Relaxed point defects in Ca2BiSbCs2 (P4/nmm)

Each is one defect in a periodic cell, named by the atoms that it adds and removes. Nearby atoms may have rearranged, and its site needn't be the most stable one. Unless it was free, the lattice is the bulk crystal's, which may come from another functional.

One interstitial Bi atom (Bi9Ca16Cs16Sb8, charge -1), relaxed in r2SCAN+rVV10:
49
Lattice="10.8846 0 0 0 10.8846 0 0 0 17.6187" pbc="T T T"
Cs 1.832 1.151 0.899
Cs 1.02 6.676 1.232
Cs 7.074 6.835 1.212
Cs 6.9 1.408 1.37
Sb 4.121 4.12 2.736
Sb 9.542 4.107 2.792
Sb 9.569 9.495 2.787
Sb 4.138 9.524 2.942
Ca 9.589 1.365 4.339
Ca 4.115 1.391 4.419
Ca 1.395 4.068 4.365
Ca 6.833 4.093 4.403
Ca 4.11 6.794 4.411
Ca 1.395 9.521 4.414
Ca 6.855 9.519 4.447
Ca 9.56 6.798 4.49
Bi 1.388 1.375 6.12
Bi 6.863 1.378 6.105
Bi 1.398 6.782 6.13
Bi 6.832 6.792 6.145
Cs 9.543 4.063 7.613
Cs 4.084 9.531 7.578
Cs 4.101 4.123 7.668
Cs 9.561 9.589 7.696
Cs 1.27 6.952 10.043
Cs 6.727 7.026 10.036
Cs 1.368 1.434 10.05
Cs 6.658 1.394 10.062
Bi 9.444 4.261 11.421
Bi 3.931 4.197 11.522
Bi 3.976 9.634 11.483
Bi 9.41 9.585 11.594
Ca 9.505 1.487 13.009
Ca 6.694 4.316 13.023
Ca 1.242 4.221 13.22
Ca 3.971 6.942 13.273
Ca 9.419 6.917 13.28
Ca 3.961 1.411 13.404
Ca 1.326 9.646 13.401
Ca 6.583 9.654 13.495
Sb 6.979 1.781 14.675
Sb 1.119 1.563 14.789
Sb 6.741 6.789 14.879
Sb 1.216 6.867 14.919
Bi 5.12 0.092 16.082
Cs 4.143 3.957 16.392
Cs 9.489 4.128 16.435
Cs 9.234 9.821 16.415
Cs 3.946 7.998 17.151

One interstitial Bi atom (Bi9Ca16Cs16Sb8, charge -3), loosely relaxed in r2SCAN+rVV10:
49
Lattice="10.8846 0 0 0 10.8846 0 0 0 17.6187" pbc="T T T"
Cs 3.589 1.33 0.295
Cs 7.202 1.326 1.316
Cs 6.78 6.778 1.271
Cs 1.043 6.799 1.385
Bi 0.575 1.307 1.782
Sb 4.092 4.166 2.733
Sb 4.084 9.355 2.746
Sb 9.092 4.296 2.961
Sb 9.081 9.228 2.973
Ca 1.141 3.708 3.874
Ca 1.134 9.802 3.909
Ca 3.792 1.321 4.202
Ca 9.406 1.316 4.231
Ca 3.897 6.755 4.43
Ca 6.566 4.099 4.573
Ca 6.564 9.425 4.586
Ca 9.277 6.764 4.697
Bi 1.219 6.768 6.016
Bi 6.574 1.322 6.104
Bi 1.205 1.323 6.233
Bi 6.504 6.759 6.396
Cs 3.78 4.021 7.542
Cs 9.493 3.99 7.499
Cs 3.786 9.512 7.543
Cs 9.483 9.557 7.517
Cs 1.317 6.802 9.926
Cs 6.794 1.367 9.952
Cs 1.375 1.362 10.111
Cs 6.859 6.813 10.116
Bi 4.147 4.079 11.541
Bi 4.149 9.541 11.538
Bi 9.548 4.109 11.563
Bi 9.547 9.514 11.582
Ca 1.402 4.097 13.245
Ca 4.128 6.812 13.169
Ca 4.157 1.365 13.274
Ca 9.546 1.374 13.296
Ca 6.866 4.075 13.331
Ca 1.409 9.521 13.256
Ca 6.858 9.548 13.346
Ca 9.562 6.807 13.396
Sb 1.437 1.368 14.715
Sb 1.436 6.801 14.9
Sb 6.811 6.808 14.87
Sb 6.826 1.375 14.974
Cs 4.157 4.53 16.488
Cs 4.139 9.008 16.524
Cs 9.902 9.833 16.842
Cs 9.931 3.741 16.868

One interstitial Bi atom (Bi9Ca16Cs16Sb8, charge +2, atomic moments summing to 0.5 μB), relaxed in r2SCAN+rVV10:
49
Lattice="10.8846 0 0 0 10.8846 0 0 0 17.6187" pbc="T T T"
Cs 1.259 1.415 1.04
Cs 6.9 1.413 1.038
Cs 1.351 6.934 1.081
Cs 6.809 6.931 1.082
Sb 4.081 4.315 2.599
Sb 4.076 9.582 2.584
Sb 9.525 4.088 2.814
Sb 9.521 9.61 2.806
Ca 4.076 1.523 3.853
Ca 1.422 4.284 4.24
Ca 6.74 4.28 4.243
Ca 9.522 1.373 4.305
Ca 9.522 6.883 4.369
Ca 4.083 6.952 4.367
Ca 1.444 9.576 4.372
Ca 6.715 9.568 4.371
Bi 1.5 1.547 5.997
Bi 6.64 1.529 5.999
Bi 1.343 6.878 6.101
Bi 6.824 6.865 6.096
Bi 4.063 0.044 6.774
Cs 4.086 4.058 7.642
Cs 9.534 4.18 7.653
Cs 9.526 9.536 7.668
Cs 4.1 7.786 8.473
Cs 1.462 1.33 10.048
Cs 6.707 1.332 10.046
Cs 1.055 6.744 10.217
Cs 7.116 6.738 10.213
Bi 4.083 4.171 11.505
Bi 9.529 4.093 11.573
Bi 9.525 9.547 11.568
Bi 4.082 9.613 11.682
Ca 9.525 1.394 13.259
Ca 4.085 1.472 13.314
Ca 1.367 4.115 13.283
Ca 6.802 4.113 13.281
Ca 4.084 6.829 13.288
Ca 1.331 9.571 13.312
Ca 6.835 9.572 13.309
Ca 9.529 6.831 13.358
Sb 1.352 1.411 14.892
Sb 6.815 1.411 14.889
Sb 1.37 6.839 14.9
Sb 6.801 6.838 14.897
Cs 4.085 4.143 16.407
Cs 4.082 9.586 16.359
Cs 9.521 4.133 16.462
Cs 9.524 9.57 16.458

One interstitial Bi atom (Bi9Ca16Cs16Sb8, charge -2, atomic moments summing to 0.5 μB), relaxed in r2SCAN+rVV10:
49
Lattice="10.8846 0 0 0 10.8846 0 0 0 17.6187" pbc="T T T"
Cs 3.276 1.343 0.384
Cs 7.044 1.335 1.304
Cs 6.783 6.812 1.272
Cs 1.094 6.964 1.309
Bi 0.174 0.86 1.742
Sb 4.033 4.137 2.729
Sb 4.099 9.441 2.778
Sb 9.159 4.305 2.924
Sb 9.157 9.344 2.903
Ca 1.143 3.778 3.98
Ca 1.198 9.736 4.1
Ca 3.879 1.347 4.329
Ca 9.385 1.388 4.344
Ca 3.925 6.79 4.41
Ca 6.593 4.132 4.525
Ca 9.329 6.819 4.63
Ca 6.613 9.489 4.582
Bi 1.245 6.796 6.009
Bi 6.612 1.381 6.147
Bi 1.231 1.369 6.248
Bi 6.562 6.796 6.324
Cs 3.833 4.077 7.586
Cs 9.502 4.058 7.554
Cs 3.845 9.521 7.592
Cs 9.493 9.565 7.595
Cs 1.352 6.794 9.949
Cs 6.814 1.368 9.99
Cs 1.395 1.359 10.114
Cs 6.864 6.791 10.087
Bi 4.162 4.07 11.544
Bi 4.16 9.516 11.535
Bi 9.565 4.098 11.554
Bi 9.566 9.488 11.578
Ca 4.145 6.792 13.188
Ca 1.424 9.492 13.242
Ca 4.162 1.351 13.262
Ca 9.547 1.359 13.26
Ca 1.419 4.087 13.25
Ca 6.88 4.068 13.32
Ca 6.868 9.526 13.305
Ca 9.583 6.78 13.377
Sb 1.424 1.341 14.693
Sb 1.457 6.785 14.907
Sb 6.843 6.804 14.886
Sb 6.829 1.352 14.956
Cs 4.247 4.451 16.447
Cs 4.189 9.104 16.483
Cs 9.693 9.649 16.578
Cs 9.867 3.666 16.833

One interstitial Ca atom (Bi8Ca17Cs16Sb8, charge +2), loosely relaxed in r2SCAN+rVV10:
49
Lattice="10.8846 0 0 0 10.8846 0 0 0 17.6187" pbc="T T T"
Cs 1.273 1.224 1.035
Cs 6.848 1.231 1.032
Cs 1.309 6.768 1.04
Cs 6.815 6.766 1.043
Sb 9.497 4.02 2.569
Sb 4.058 9.351 2.575
Sb 4.057 4.007 2.799
Sb 9.505 9.442 2.837
Ca 4.057 1.149 3.972
Ca 1.245 4.041 4.122
Ca 6.865 4.049 4.133
Ca 4.063 6.77 4.242
Ca 9.499 1.334 4.294
Ca 1.383 9.41 4.344
Ca 6.739 9.41 4.335
Ca 9.497 6.689 4.354
Bi 1.472 1.419 5.939
Bi 6.637 1.423 5.942
Bi 1.423 6.592 6.076
Bi 6.701 6.609 6.072
Ca 4.036 3.644 6.286
Cs 9.499 3.941 7.617
Cs 9.493 9.562 7.603
Cs 4.063 9.961 7.587
Cs 4.084 6.498 8.735
Cs 1.374 1.409 10.013
Cs 6.79 1.421 10.014
Cs 0.828 6.758 10.15
Cs 7.33 6.759 10.163
Bi 4.094 9.436 11.434
Bi 4.089 3.992 11.497
Bi 9.531 4.018 11.609
Bi 9.533 9.507 11.561
Ca 4.093 1.275 13.226
Ca 4.091 6.742 13.219
Ca 1.393 9.478 13.223
Ca 6.792 9.483 13.226
Ca 9.532 1.304 13.28
Ca 1.391 4.027 13.274
Ca 6.79 4.023 13.28
Ca 9.537 6.764 13.385
Sb 1.391 1.294 14.855
Sb 6.792 1.296 14.862
Sb 1.4 6.763 14.865
Sb 6.785 6.763 14.859
Cs 9.532 4.005 16.355
Cs 4.086 9.46 16.362
Cs 9.528 9.481 16.438
Cs 4.082 4.012 16.462

One interstitial Ca atom (Bi8Ca17Cs16Sb8, charge +1, atomic moments summing to 0.2 μB), loosely relaxed in r2SCAN+rVV10:
49
Lattice="10.8846 0 0 0 10.8846 0 0 0 17.6187" pbc="T T T"
Cs 1.286 1.263 1.04
Cs 6.85 1.264 1.048
Cs 1.331 6.746 1.06
Cs 6.794 6.735 1.058
Sb 9.509 4.031 2.608
Sb 4.062 9.306 2.585
Sb 4.065 4.014 2.741
Sb 9.509 9.441 2.709
Ca 4.065 1.153 3.933
Ca 9.508 1.307 4.226
Ca 1.289 4.063 4.194
Ca 6.844 4.06 4.19
Ca 4.061 6.718 4.343
Ca 9.507 6.729 4.314
Ca 1.361 9.396 4.279
Ca 6.767 9.396 4.273
Bi 1.439 1.346 5.877
Bi 6.695 1.342 5.872
Bi 1.342 6.691 6.079
Bi 6.782 6.684 6.07
Ca 4.07 3.343 6.56
Cs 9.503 3.947 7.573
Cs 9.505 9.576 7.57
Cs 4.069 9.912 7.561
Cs 4.071 6.422 8.706
Cs 1.443 1.48 9.96
Cs 6.713 1.486 9.962
Cs 0.85 6.765 10.135
Cs 7.295 6.76 10.144
Bi 4.085 9.449 11.446
Bi 4.084 4.029 11.597
Bi 9.524 4.034 11.605
Bi 9.525 9.514 11.555
Ca 4.084 1.296 13.248
Ca 1.383 9.494 13.222
Ca 6.785 9.491 13.221
Ca 9.528 1.315 13.258
Ca 1.383 4.039 13.301
Ca 6.784 4.04 13.304
Ca 4.085 6.761 13.252
Ca 9.526 6.775 13.381
Sb 1.372 1.3 14.872
Sb 6.798 1.299 14.871
Sb 1.377 6.785 14.882
Sb 6.791 6.785 14.884
Cs 4.076 4.031 16.442
Cs 9.524 4.015 16.384
Cs 4.084 9.466 16.382
Cs 9.519 9.486 16.414

Sb in place of one Cs atom (Bi8Ca16Cs15Sb9, charge +2), relaxed in r2SCAN+rVV10:
48
Lattice="10.8846 0 0 0 10.8846 0 0 0 17.6187" pbc="T T T"
Cs 1.358 1.353 1.169
Cs 6.799 1.397 1.223
Cs 1.355 6.805 1.224
Cs 6.799 6.784 1.2
Sb 4.097 4.095 2.678
Sb 9.498 4.097 2.679
Sb 4.096 9.51 2.685
Sb 9.5 9.51 2.687
Ca 4.092 1.364 4.282
Ca 9.506 1.364 4.282
Ca 1.356 4.093 4.274
Ca 4.085 6.798 4.35
Ca 1.356 9.507 4.275
Ca 6.799 9.519 4.346
Ca 6.798 4.091 4.37
Ca 9.512 6.799 4.352
Bi 1.357 1.351 5.926
Bi 6.8 1.358 6.026
Bi 1.356 6.803 6.018
Bi 6.798 6.81 6.053
Cs 3.949 9.663 7.529
Cs 9.651 9.663 7.527
Cs 3.896 3.929 7.55
Cs 9.708 3.925 7.563
Cs 6.798 1.493 9.817
Cs 6.806 6.735 9.815
Cs 1.363 6.825 9.826
Sb 1.367 0.785 11.521
Bi 4.116 4.114 11.462
Bi 9.459 4.15 11.477
Bi 3.845 9.632 11.572
Bi 9.799 9.656 11.558
Ca 1.351 4.098 13.003
Ca 4.211 1.493 13.243
Ca 9.395 1.509 13.231
Ca 6.795 4.173 13.234
Ca 4.033 6.751 13.279
Ca 9.573 6.763 13.289
Ca 6.805 9.668 13.261
Ca 1.372 9.25 13.639
Sb 1.359 1.327 14.545
Sb 6.8 6.952 14.751
Sb 6.807 1.423 14.913
Sb 1.364 6.565 14.975
Cs 4.115 4.123 16.509
Cs 9.471 4.142 16.506
Cs 4.216 9.491 16.55
Cs 9.396 9.505 16.551

Sb in place of one Cs atom (Bi8Ca16Cs15Sb9, charge -2), loosely relaxed in r2SCAN+rVV10:
48
Lattice="10.8846 0 0 0 10.8846 0 0 0 17.6187" pbc="T T T"
Cs 6.816 6.789 1.1
Cs 6.585 1.269 1.176
Cs 1.457 7.028 1.175
Sb 2.426 0.296 1.522
Sb 9.421 4.187 2.711
Sb 4.255 9.356 2.748
Sb 4.13 4.312 2.83
Sb 9.299 9.48 2.823
Ca 3.906 1.434 4.089
Ca 1.29 9.704 4.089
Ca 9.545 1.406 4.174
Ca 1.318 4.066 4.174
Ca 6.77 4.158 4.389
Ca 9.453 6.84 4.385
Ca 4.033 6.841 4.525
Ca 6.772 9.576 4.523
Bi 6.741 1.445 6.018
Bi 1.279 6.87 6.018
Bi 1.305 1.42 6.11
Bi 6.764 6.847 6.204
Cs 3.998 4.043 7.518
Cs 9.52 4.092 7.533
Cs 9.566 9.611 7.518
Cs 3.967 9.645 7.559
Cs 6.793 1.376 9.948
Cs 1.351 6.814 9.948
Cs 1.335 1.388 10.045
Cs 6.783 6.823 10.039
Bi 4.099 4.114 11.478
Bi 9.48 4.127 11.502
Bi 4.109 9.498 11.537
Bi 9.493 9.508 11.477
Ca 4.104 1.382 13.192
Ca 9.482 1.369 13.182
Ca 1.354 4.123 13.184
Ca 1.34 9.502 13.191
Ca 6.78 4.102 13.309
Ca 4.092 6.776 13.32
Ca 9.506 6.826 13.306
Ca 6.831 9.517 13.317
Sb 1.341 1.378 14.62
Sb 6.805 1.372 14.883
Sb 1.35 6.801 14.883
Sb 6.812 6.797 14.886
Cs 4.093 9.515 16.321
Cs 9.624 3.984 16.519
Cs 3.634 3.496 16.811
Cs 10.094 9.958 16.801

Sb in place of one Cs atom (Bi8Ca16Cs15Sb9, charge -4), relaxed in r2SCAN+rVV10:
48
Lattice="10.8846 0 0 0 10.8846 0 0 0 17.6187" pbc="T T T"
Cs 6.807 6.806 1.128
Cs 6.805 1.361 1.275
Cs 1.367 6.81 1.276
Sb 1.363 1.362 1.615
Sb 4.317 4.316 2.79
Sb 9.301 4.312 2.786
Sb 4.319 9.297 2.79
Sb 9.297 9.295 2.791
Ca 3.824 1.364 3.811
Ca 9.79 1.36 3.811
Ca 1.367 3.817 3.806
Ca 1.364 9.792 3.809
Ca 6.808 4.137 4.517
Ca 4.139 6.805 4.52
Ca 9.477 6.804 4.517
Ca 6.809 9.472 4.521
Bi 6.809 1.363 5.967
Bi 1.365 6.805 5.968
Bi 1.365 1.362 6.095
Bi 6.809 6.803 6.385
Cs 3.971 3.97 7.402
Cs 9.641 3.974 7.39
Cs 3.974 9.637 7.392
Cs 9.643 9.639 7.403
Cs 6.801 1.362 9.864
Cs 1.357 6.804 9.866
Cs 1.356 1.362 10.042
Cs 6.799 6.804 10.099
Bi 4.12 4.122 11.515
Bi 9.48 4.122 11.51
Bi 4.12 9.481 11.514
Bi 9.481 9.482 11.517
Ca 4.134 1.359 13.179
Ca 9.47 1.36 13.18
Ca 1.357 4.133 13.178
Ca 1.359 9.469 13.182
Ca 6.801 4.097 13.379
Ca 4.095 6.801 13.383
Ca 9.505 6.801 13.38
Ca 6.801 9.506 13.382
Sb 1.36 1.36 14.499
Sb 6.802 1.36 14.928
Sb 1.355 6.799 14.93
Sb 6.8 6.801 14.897
Cs 3.596 3.594 16.851
Cs 10.011 3.597 16.858
Cs 3.594 10.015 16.861
Cs 10.013 10.011 16.853

Sb in place of one Cs atom (Bi8Ca16Cs15Sb9, charge +1, atomic moments summing to 0.5 μB), relaxed in r2SCAN+rVV10:
48
Lattice="10.8846 0 0 0 10.8846 0 0 0 17.6187" pbc="T T T"
Cs 1.358 1.354 1.149
Cs 6.801 1.389 1.183
Cs 1.371 6.804 1.183
Cs 6.795 6.786 1.193
Sb 4.093 4.096 2.668
Sb 9.508 4.097 2.681
Sb 4.091 9.514 2.679
Sb 9.51 9.515 2.674
Ca 4.089 1.366 4.284
Ca 9.508 1.364 4.283
Ca 1.362 4.094 4.282
Ca 9.514 6.806 4.343
Ca 1.359 9.512 4.283
Ca 6.801 9.519 4.336
Ca 6.797 4.094 4.36
Ca 4.088 6.801 4.351
Bi 1.354 1.356 5.928
Bi 6.801 1.359 6.027
Bi 1.357 6.806 6.028
Bi 6.803 6.812 6.05
Cs 3.911 3.926 7.579
Cs 9.689 3.948 7.604
Cs 3.949 9.684 7.6
Cs 9.644 9.652 7.55
Cs 6.823 1.431 9.868
Cs 6.756 6.762 9.855
Cs 1.418 6.851 9.871
Bi 4.093 4.09 11.471
Bi 9.389 4.239 11.518
Bi 4.222 9.396 11.535
Sb 1.053 1.016 11.611
Bi 9.731 9.719 11.555
Ca 1.327 4.111 13.024
Ca 4.121 1.335 13.053
Ca 9.306 1.554 13.297
Ca 6.738 4.147 13.285
Ca 4.139 6.729 13.292
Ca 9.578 6.827 13.333
Ca 1.546 9.298 13.339
Ca 6.835 9.582 13.329
Sb 1.312 1.315 14.596
Sb 6.694 1.403 14.913
Sb 1.4 6.672 14.918
Sb 6.862 6.867 14.902
Cs 4.059 4.055 16.45
Cs 9.491 4.152 16.491
Cs 4.18 9.483 16.498
Cs 9.507 9.522 16.493

Sb in place of one Cs atom (Bi8Ca16Cs15Sb9, charge -1, atomic moments summing to 0.4 μB), loosely relaxed in r2SCAN+rVV10:
48
Lattice="10.8846 0 0 0 10.8846 0 0 0 17.6187" pbc="T T T"
Cs 6.689 1.375 1.149
Cs 6.826 6.781 1.074
Cs 1.35 6.92 1.148
Sb 2.282 0.445 1.7
Sb 9.439 4.17 2.71
Sb 4.17 9.44 2.693
Sb 4.103 4.189 2.765
Sb 9.421 9.507 2.762
Ca 9.578 1.408 4.204
Ca 1.316 4.032 4.205
Ca 3.933 1.424 4.294
Ca 1.302 9.677 4.293
Ca 6.779 4.133 4.362
Ca 4.022 6.806 4.427
Ca 9.477 6.831 4.36
Ca 6.805 9.587 4.425
Bi 6.768 1.414 6.009
Bi 1.311 6.843 6.01
Bi 6.744 6.867 6.098
Bi 1.3 1.426 6.202
Cs 4.016 4.089 7.575
Cs 9.505 4.105 7.556
Cs 4.021 9.588 7.618
Cs 9.521 9.594 7.575
Cs 6.794 1.377 9.968
Cs 1.346 6.812 9.969
Cs 6.791 6.816 10.013
Cs 1.341 1.38 10.091
Bi 4.106 4.116 11.491
Bi 9.48 4.126 11.504
Bi 4.114 9.491 11.536
Bi 9.49 9.501 11.491
Ca 4.105 1.375 13.181
Ca 9.49 1.366 13.178
Ca 1.355 4.116 13.178
Ca 1.347 9.501 13.181
Ca 6.786 4.103 13.306
Ca 4.096 6.782 13.316
Ca 9.504 6.82 13.305
Ca 6.823 9.511 13.314
Sb 1.35 1.371 14.641
Sb 6.805 1.368 14.882
Sb 1.354 6.8 14.882
Sb 6.809 6.8 14.901
Cs 4.005 9.602 16.348
Cs 9.67 3.936 16.498
Cs 3.752 3.695 16.615
Cs 9.905 9.849 16.61

Sb in place of one Cs atom (Bi8Ca16Cs15Sb9, charge -3, atomic moments summing to 0.4 μB), loosely relaxed in r2SCAN+rVV10:
48
Lattice="10.8846 0 0 0 10.8846 0 0 0 17.6187" pbc="T T T"
Cs 6.807 6.806 1.097
Cs 6.805 1.363 1.236
Cs 1.365 6.807 1.237
Sb 1.377 1.353 1.718
Sb 9.411 4.197 2.734
Sb 4.201 9.412 2.735
Sb 4.316 4.313 2.802
Sb 9.295 9.297 2.804
Ca 9.748 1.316 3.964
Ca 3.874 1.408 3.971
Ca 1.411 3.859 3.952
Ca 1.318 9.745 3.959
Ca 6.841 4.116 4.462
Ca 4.117 6.839 4.46
Ca 9.497 6.77 4.459
Ca 6.771 9.495 4.464
Bi 1.365 6.804 5.946
Bi 6.809 1.363 5.951
Bi 1.366 1.362 6.164
Bi 6.808 6.805 6.267
Cs 4.012 4.014 7.458
Cs 9.616 3.999 7.457
Cs 3.999 9.608 7.46
Cs 9.602 9.596 7.458
Cs 6.801 1.362 9.888
Cs 1.357 6.804 9.887
Cs 1.356 1.363 10.084
Cs 6.801 6.803 10.069
Bi 4.122 4.126 11.508
Bi 9.479 4.125 11.515
Bi 4.123 9.48 11.516
Bi 9.478 9.481 11.508
Ca 4.127 1.364 13.174
Ca 9.474 1.356 13.176
Ca 1.362 4.129 13.175
Ca 1.354 9.476 13.175
Ca 6.797 4.104 13.37
Ca 4.102 6.799 13.371
Ca 9.499 6.806 13.37
Ca 6.804 9.5 13.371
Sb 1.359 1.361 14.535
Sb 6.801 1.36 14.924
Sb 1.358 6.802 14.925
Sb 6.801 6.801 14.918
Cs 9.948 3.66 16.679
Cs 3.654 9.953 16.684
Cs 3.626 3.622 16.786
Cs 9.984 9.981 16.786

Sb in place of one Ca atom (Bi8Ca15Cs16Sb9, charge -1), relaxed in r2SCAN+rVV10:
48
Lattice="10.8846 0 0 0 10.8846 0 0 0 17.6187" pbc="T T T"
Cs 1.205 1.332 1.049
Cs 1.302 6.81 1.189
Cs 6.846 6.779 1.242
Cs 6.641 1.358 1.268
Sb 4.085 4.261 2.603
Sb 4.063 9.392 2.634
Sb 9.467 4.039 2.752
Sb 9.464 9.532 2.756
Sb 3.545 1.359 3.922
Ca 1.401 3.982 4.251
Ca 9.472 6.777 4.35
Ca 1.375 9.565 4.293
Ca 9.583 1.346 4.395
Ca 6.671 3.864 4.431
Ca 4.093 6.802 4.41
Ca 6.688 9.703 4.433
Bi 1.351 6.768 5.996
Bi 6.789 6.787 6.059
Bi 1.407 1.324 6.225
Bi 7.188 1.343 6.369
Cs 4.154 3.821 7.486
Cs 4.17 9.738 7.496
Cs 9.605 4.145 7.622
Cs 9.605 9.42 7.622
Cs 1.43 6.801 9.939
Cs 6.773 6.794 9.966
Cs 1.337 1.356 10.102
Cs 6.872 1.359 10.12
Bi 4.092 4.086 11.54
Bi 4.09 9.519 11.537
Bi 9.532 4.089 11.577
Bi 9.532 9.516 11.581
Ca 4.105 1.359 13.259
Ca 9.528 1.362 13.291
Ca 1.37 4.097 13.27
Ca 6.808 4.089 13.28
Ca 4.092 6.805 13.268
Ca 9.532 6.801 13.278
Ca 1.373 9.509 13.273
Ca 6.804 9.517 13.275
Sb 1.379 1.36 14.843
Sb 6.809 1.359 14.916
Sb 1.37 6.803 14.905
Sb 6.808 6.804 14.908
Cs 4.075 4.102 16.43
Cs 4.086 9.499 16.445
Cs 9.5 4.089 16.486
Cs 9.486 9.505 16.49

Sb in place of one Ca atom (Bi8Ca15Cs16Sb9, charge -3), loosely relaxed in r2SCAN+rVV10:
48
Lattice="10.8846 0 0 0 10.8846 0 0 0 17.6187" pbc="T T T"
Cs 1.255 6.743 1.209
Cs 6.928 6.701 1.216
Cs 6.525 1.331 1.296
Cs 1.637 1.352 1.322
Sb 4.11 9.011 2.096
Sb 4.084 4.318 2.572
Sb 9.538 4.075 2.807
Sb 9.533 9.603 2.816
Sb 4.076 0.339 3.93
Ca 4.091 6.876 4.313
Ca 1.516 3.943 4.383
Ca 6.659 3.939 4.371
Ca 9.532 6.849 4.378
Ca 1.506 9.72 4.393
Ca 6.658 9.72 4.371
Ca 9.529 1.406 4.505
Bi 1.4 6.836 6.037
Bi 6.783 6.836 6.036
Bi 1.146 1.463 6.4
Bi 7.017 1.469 6.385
Cs 4.091 3.891 7.454
Cs 4.084 9.834 7.546
Cs 9.526 4.229 7.592
Cs 9.519 9.551 7.561
Cs 1.398 6.821 9.908
Cs 6.762 6.829 9.906
Cs 1.294 1.388 10.096
Cs 6.878 1.386 10.098
Bi 4.082 4.106 11.536
Bi 9.527 4.114 11.584
Bi 4.083 9.54 11.57
Bi 9.525 9.53 11.574
Ca 4.082 6.812 13.246
Ca 4.083 1.394 13.26
Ca 9.524 1.382 13.292
Ca 1.36 4.107 13.275
Ca 6.806 4.106 13.271
Ca 9.526 6.82 13.29
Ca 1.35 9.543 13.274
Ca 6.814 9.545 13.274
Sb 1.359 1.392 14.894
Sb 6.804 1.391 14.893
Sb 1.357 6.818 14.871
Sb 6.808 6.817 14.871
Cs 4.072 9.536 16.177
Cs 4.083 4.206 16.469
Cs 9.521 4.012 16.591
Cs 9.509 9.595 16.618

Sb in place of one Ca atom (Bi8Ca15Cs16Sb9, charge -2, atomic moments summing to 0.5 μB), loosely relaxed in r2SCAN+rVV10:
48
Lattice="10.8846 0 0 0 10.8846 0 0 0 17.6187" pbc="T T T"
Cs 1.28 6.839 1.17
Cs 6.886 6.795 1.177
Cs 1.694 1.342 1.315
Cs 6.432 1.329 1.354
Sb 4.073 4.406 2.263
Sb 4.092 9.22 2.534
Sb 9.499 4.043 2.802
Sb 9.523 9.52 2.787
Sb 4.008 2.275 4.265
Ca 4.079 6.73 4.333
Ca 1.513 9.622 4.318
Ca 6.665 9.612 4.337
Ca 9.523 1.333 4.394
Ca 6.652 3.949 4.405
Ca 1.443 4.006 4.361
Ca 9.506 6.782 4.367
Bi 1.372 6.802 6.044
Bi 6.77 6.783 6.061
Bi 1.224 1.316 6.248
Bi 7 1.285 6.29
Cs 4.092 9.685 7.461
Cs 4.076 3.921 7.643
Cs 9.526 4.08 7.555
Cs 9.537 9.404 7.562
Cs 1.383 6.769 9.946
Cs 1.302 1.318 10.043
Cs 6.775 6.775 9.951
Cs 6.854 1.321 10.053
Bi 4.075 9.495 11.522
Bi 4.076 4.036 11.592
Bi 9.519 4.05 11.558
Bi 9.521 9.485 11.561
Ca 4.077 6.779 13.237
Ca 4.076 1.308 13.282
Ca 9.519 1.322 13.293
Ca 1.339 4.043 13.28
Ca 6.813 4.046 13.28
Ca 9.518 6.77 13.283
Ca 1.351 9.49 13.274
Ca 6.801 9.49 13.267
Sb 1.353 1.318 14.909
Sb 6.799 1.318 14.913
Sb 1.352 6.773 14.865
Sb 6.802 6.776 14.865
Cs 4.076 4.101 16.222
Cs 4.088 9.397 16.429
Cs 9.521 3.973 16.588
Cs 9.499 9.592 16.568

Bi in place of one Cs atom (Bi9Ca16Cs15Sb8, charge +2), relaxed in r2SCAN+rVV10:
48
Lattice="10.8846 0 0 0 10.8846 0 0 0 17.6187" pbc="T T T"
Cs 1.362 1.355 1.153
Cs 6.802 1.366 1.235
Cs 1.358 6.803 1.233
Cs 6.801 6.798 1.203
Sb 4.097 4.096 2.688
Sb 9.507 4.095 2.686
Sb 4.096 9.507 2.685
Sb 9.508 9.507 2.689
Ca 4.092 1.358 4.288
Ca 9.511 1.36 4.288
Ca 1.359 4.091 4.287
Ca 1.361 9.51 4.288
Ca 6.803 4.088 4.365
Ca 4.088 6.802 4.361
Ca 9.515 6.799 4.361
Ca 6.801 9.515 4.358
Bi 1.36 1.357 5.96
Bi 6.802 1.358 6.026
Bi 1.36 6.8 6.026
Bi 6.802 6.802 6.065
Cs 3.933 3.938 7.538
Cs 3.943 9.663 7.538
Cs 9.658 9.662 7.534
Cs 9.676 3.931 7.551
Cs 6.798 1.379 9.824
Cs 1.351 6.811 9.825
Cs 6.805 6.778 9.823
Bi 1.38 1.272 11.424
Bi 3.969 3.964 11.491
Bi 9.583 4.016 11.512
Bi 3.963 9.633 11.523
Bi 9.673 9.663 11.501
Ca 6.791 4.049 13.217
Ca 4.021 6.789 13.218
Ca 9.569 6.81 13.217
Ca 6.812 9.596 13.214
Ca 4.213 1.374 13.336
Ca 9.394 1.393 13.313
Ca 1.342 4.196 13.283
Ca 1.363 9.377 13.377
Sb 1.357 1.36 14.601
Sb 6.793 6.829 14.68
Sb 6.808 1.369 14.96
Sb 1.355 6.771 14.963
Cs 4.149 4.161 16.52
Cs 9.435 4.176 16.516
Cs 4.18 9.433 16.526
Cs 9.437 9.451 16.525
